Crystal record: Ag6Te2Se6BrCl (R3m)

Ag6Te2Se6BrCl was built from Ag3TeSe3Br (R3m; itself a constructed crystal) by replacing 50% of the Br by Cl in an ordered pattern.

Method
The geometry is from HSE06 (VASP, 450 eV cutoff) under symmetry constraints. Values from r2SCAN (VASP) and the machine-learned potential PET-OMAD-S follow a separate relaxation.

Computing times, on virtual CPUs of a shared Intel Xeon server
Method | k-points | One run
HSE06 (VASP) | 2×2×2 | 6.3 min on 8 CPUs
r2SCAN (VASP) | 5×5×5 | 3.5 min on 6 CPUs
TASK (VASP) | 5×5×5 | 5.4 min on 4 CPUs
DSH (VASP) | 3×3×3 | 12 min on 16 CPUs
PET-OMAD-S | n/a | under 1 s on 1 CPU
One run is the wall time to compute the 16-atom cell from scratch, at fixed geometry with those k-points, plus any analysis of its bands, orbitals and charges, which differs between methods. One run of DSH (VASP) leaves out the run for its permittivity. Semilocal runs correct the energies, forces and stresses of HSE06 (VASP) for a coarse k-mesh, and a single run's time leaves them out.

Spin-orbit coupling is left out of the properties listed below, though the crystal holds Te. The formation energy's elemental references include the Br2 molecule. The HSE06 k-mesh is coarse, which can put its gap about 0.05 eV off.

Properties
Band gap (eV): HSE06 gives 1.85, r2SCAN gives 1.06
Formation energy (eV/atom): HSE06 gives −0.250, r2SCAN gives −0.216, PET-OMAD-S gives −0.106
Volume per atom (Å³): HSE06 gives 29.01, r2SCAN gives 28.32, PET-OMAD-S gives 27.24
Harmonic-mean electron mass (m_e): r2SCAN gives 0.235

In HSE06 the gap is direct in this ordered cell; the valence edge is mainly Se p and Ag d.

Stability
At 0 K, PET-OMAD-S finds a vibration that is very soft or unstable.

Structure
The crystal is trigonal (R3m). Its primitive cell in fractional coordinates:
a, b, c = 8.201, 8.201, 9.269 Å; α, β, γ = 90°, 116.26°, 120°
Se 0.0741 0.7711 0.8452
Se 0.0784 0.272 0.3504
Se 0.5422 0.7711 0.8452
Se 0.5441 0.272 0.3504
Se 0.0741 0.303 0.8452
Se 0.0784 0.8063 0.3504
Cl 0.689 0.8445 0.5335
Br 0.691 0.3455 0.0365
Ag 0.8525 0.6487 0.5011
Ag 0.8682 0.1422 0.0104
Ag 0.2973 0.6487 0.5011
Ag 0.2844 0.1422 0.0104
Ag 0.8525 0.2038 0.5011
Ag 0.8682 0.726 0.0104
Te 0.3299 0.665 0.9949
Te 0.3356 0.1678 0.5033